Relaxed structures: Fm-3m CrN(100) on Ibam SiSe2(010)

2 cells of CrN(100) on 1 of SiSe2(010), with [01-1] along [001]; the film is strained by +1.5% and +0.6% in the plane and −1.2% along its normal. The learned potential PET-MAD placed the film on the substrate, for up to three pairs of terminations. DFT then relaxed up to 6 Å on each side of the interface, with the rest of the substrate held and the rest of the film rigid, and the same atoms of each slab alone.

The interface (44 Cr, 44 N, 16 Se and 8 Si atoms), relaxed in r2SCAN+rVV10:
112
Lattice="5.8508 0 0 0 6.0077 0 0 0 53.76" pbc="T T F"
Se 2.925 1.771 6.761
Se 5.848 4.267 6.771
Si 1.46 3.014 7.988
Si 4.387 3.014 7.991
Se 0 1.739 9.192
Se 2.922 4.278 9.2
Se 2.925 1.283 11.655
Se 0 4.725 11.655
Si 1.463 0 12.851
Si 4.388 0 12.851
Se 0 1.283 14.047
Se 2.925 4.725 14.047
Se 2.925 1.721 16.476
Se 0 4.287 16.476
Si 1.463 3.004 17.672
Si 4.388 3.004 17.672
Se 0 1.721 18.868
Se 2.925 4.287 18.868
Se 2.945 1.287 21.398
Se 0.021 4.755 21.41
Si 1.484 0.022 22.606
Si 4.409 0.023 22.605
Se 0.022 1.413 23.712
Se 2.949 4.647 23.726
N 1.46 3.064 26.443
N 4.387 3.062 26.443
Cr 2.938 4.588 26.45
N 1.462 0.058 26.486
N 4.387 0.061 26.486
Cr 0.013 1.537 26.451
Cr 2.948 1.576 26.523
Cr 0.023 4.55 26.523
Cr 1.374 0.062 28.496
Cr 4.299 0.058 28.496
N 2.803 1.564 28.476
N 5.74 1.564 28.471
Cr 1.374 3.062 28.488
Cr 4.299 3.066 28.488
N 2.815 4.563 28.472
N 5.728 4.563 28.476
N 1.259 0.061 30.575
N 4.185 0.06 30.575
Cr 2.724 1.563 30.568
Cr 5.646 1.561 30.554
N 1.26 3.064 30.564
N 4.185 3.065 30.564
Cr 2.721 4.567 30.554
Cr 5.649 4.566 30.568
Cr 1.16 0.061 32.616
Cr 4.086 0.061 32.616
N 2.623 1.563 32.616
N 5.548 1.563 32.616
Cr 1.16 3.065 32.616
Cr 4.086 3.065 32.616
N 2.623 4.566 32.616
N 5.548 4.566 32.616
N 1.054 0.061 34.664
N 3.98 0.061 34.664
Cr 2.517 1.563 34.664
Cr 5.442 1.563 34.664
N 1.054 3.065 34.664
N 3.98 3.065 34.664
Cr 2.517 4.566 34.664
Cr 5.442 4.566 34.664
Cr 0.948 0.061 36.713
Cr 3.874 0.061 36.713
N 2.411 1.563 36.713
N 5.336 1.563 36.713
Cr 0.948 3.065 36.713
Cr 3.874 3.065 36.713
N 2.411 4.566 36.713
N 5.336 4.566 36.713
N 0.842 0.061 38.761
N 3.768 0.061 38.761
Cr 2.305 1.563 38.761
Cr 5.231 1.563 38.761
N 0.842 3.065 38.761
N 3.768 3.065 38.761
Cr 2.305 4.566 38.761
Cr 5.231 4.566 38.761
Cr 0.737 0.061 40.809
Cr 3.662 0.061 40.809
N 2.199 1.563 40.809
N 5.125 1.563 40.809
Cr 0.737 3.065 40.809
Cr 3.662 3.065 40.809
N 2.199 4.566 40.809
N 5.125 4.566 40.809
N 0.63 0.061 42.858
N 3.556 0.061 42.858
Cr 2.093 1.563 42.858
Cr 5.019 1.563 42.858
N 0.63 3.065 42.858
N 3.556 3.065 42.858
Cr 2.093 4.566 42.858
Cr 5.019 4.566 42.858
Cr 0.525 0.061 44.906
Cr 3.45 0.061 44.906
N 1.987 1.563 44.906
N 4.913 1.563 44.906
Cr 0.525 3.065 44.906
Cr 3.45 3.065 44.906
N 1.987 4.566 44.906
N 4.913 4.566 44.906
N 0.419 0.061 46.955
N 3.344 0.061 46.955
Cr 1.881 1.563 46.955
Cr 4.807 1.563 46.955
N 0.419 3.065 46.955
N 3.344 3.065 46.955
Cr 1.881 4.566 46.955
Cr 4.807 4.566 46.955

The strained slab of Fm-3m CrN(100) alone (44 Cr and 44 N atoms), relaxed in r2SCAN+rVV10:
88
Lattice="5.8508 0 0 0 6.0077 0 0 0 33.6" pbc="T T F"
N 1.459 0.063 6.543
N 4.384 0.063 6.543
N 1.459 3.067 6.543
N 4.384 3.067 6.543
Cr 0.028 1.565 6.594
Cr 2.953 1.565 6.594
Cr 0.028 4.569 6.594
Cr 2.953 4.569 6.594
Cr 1.375 0.063 8.583
Cr 4.3 0.063 8.583
N 2.803 1.565 8.561
N 5.729 1.565 8.561
Cr 1.375 3.067 8.583
Cr 4.3 3.067 8.583
N 2.803 4.569 8.561
N 5.729 4.569 8.561
N 1.256 0.063 10.655
N 4.181 0.063 10.655
Cr 2.721 1.565 10.652
Cr 5.647 1.565 10.652
N 1.256 3.067 10.655
N 4.181 3.067 10.655
Cr 2.721 4.569 10.652
Cr 5.647 4.569 10.652
Cr 1.156 0.063 12.703
Cr 4.081 0.063 12.703
N 2.619 1.565 12.703
N 5.544 1.565 12.703
Cr 1.156 3.066 12.703
Cr 4.081 3.066 12.703
N 2.619 4.568 12.703
N 5.544 4.568 12.703
N 1.05 0.063 14.752
N 3.976 0.063 14.752
Cr 2.513 1.565 14.752
Cr 5.438 1.565 14.752
N 1.05 3.066 14.752
N 3.976 3.066 14.752
Cr 2.513 4.568 14.752
Cr 5.438 4.568 14.752
Cr 0.944 0.063 16.8
Cr 3.869 0.063 16.8
N 2.407 1.565 16.8
N 5.332 1.565 16.8
Cr 0.944 3.066 16.8
Cr 3.869 3.066 16.8
N 2.407 4.568 16.8
N 5.332 4.568 16.8
N 0.838 0.063 18.848
N 3.764 0.063 18.848
Cr 2.301 1.565 18.848
Cr 5.226 1.565 18.848
N 0.838 3.066 18.848
N 3.764 3.066 18.848
Cr 2.301 4.568 18.848
Cr 5.226 4.568 18.848
Cr 0.732 0.063 20.897
Cr 3.658 0.063 20.897
N 2.195 1.565 20.897
N 5.12 1.565 20.897
Cr 0.732 3.066 20.897
Cr 3.658 3.066 20.897
N 2.195 4.568 20.897
N 5.12 4.568 20.897
N 0.626 0.063 22.945
N 3.552 0.063 22.945
Cr 2.089 1.565 22.945
Cr 5.014 1.565 22.945
N 0.626 3.066 22.945
N 3.552 3.066 22.945
Cr 2.089 4.568 22.945
Cr 5.014 4.568 22.945
Cr 0.52 0.063 24.994
Cr 3.446 0.063 24.994
N 1.983 1.565 24.994
N 4.909 1.565 24.994
Cr 0.52 3.066 24.994
Cr 3.446 3.066 24.994
N 1.983 4.568 24.994
N 4.909 4.568 24.994
N 0.414 0.063 27.042
N 3.34 0.063 27.042
Cr 1.877 1.565 27.042
Cr 4.803 1.565 27.042
N 0.414 3.066 27.042
N 3.34 3.066 27.042
Cr 1.877 4.568 27.042
Cr 4.803 4.568 27.042
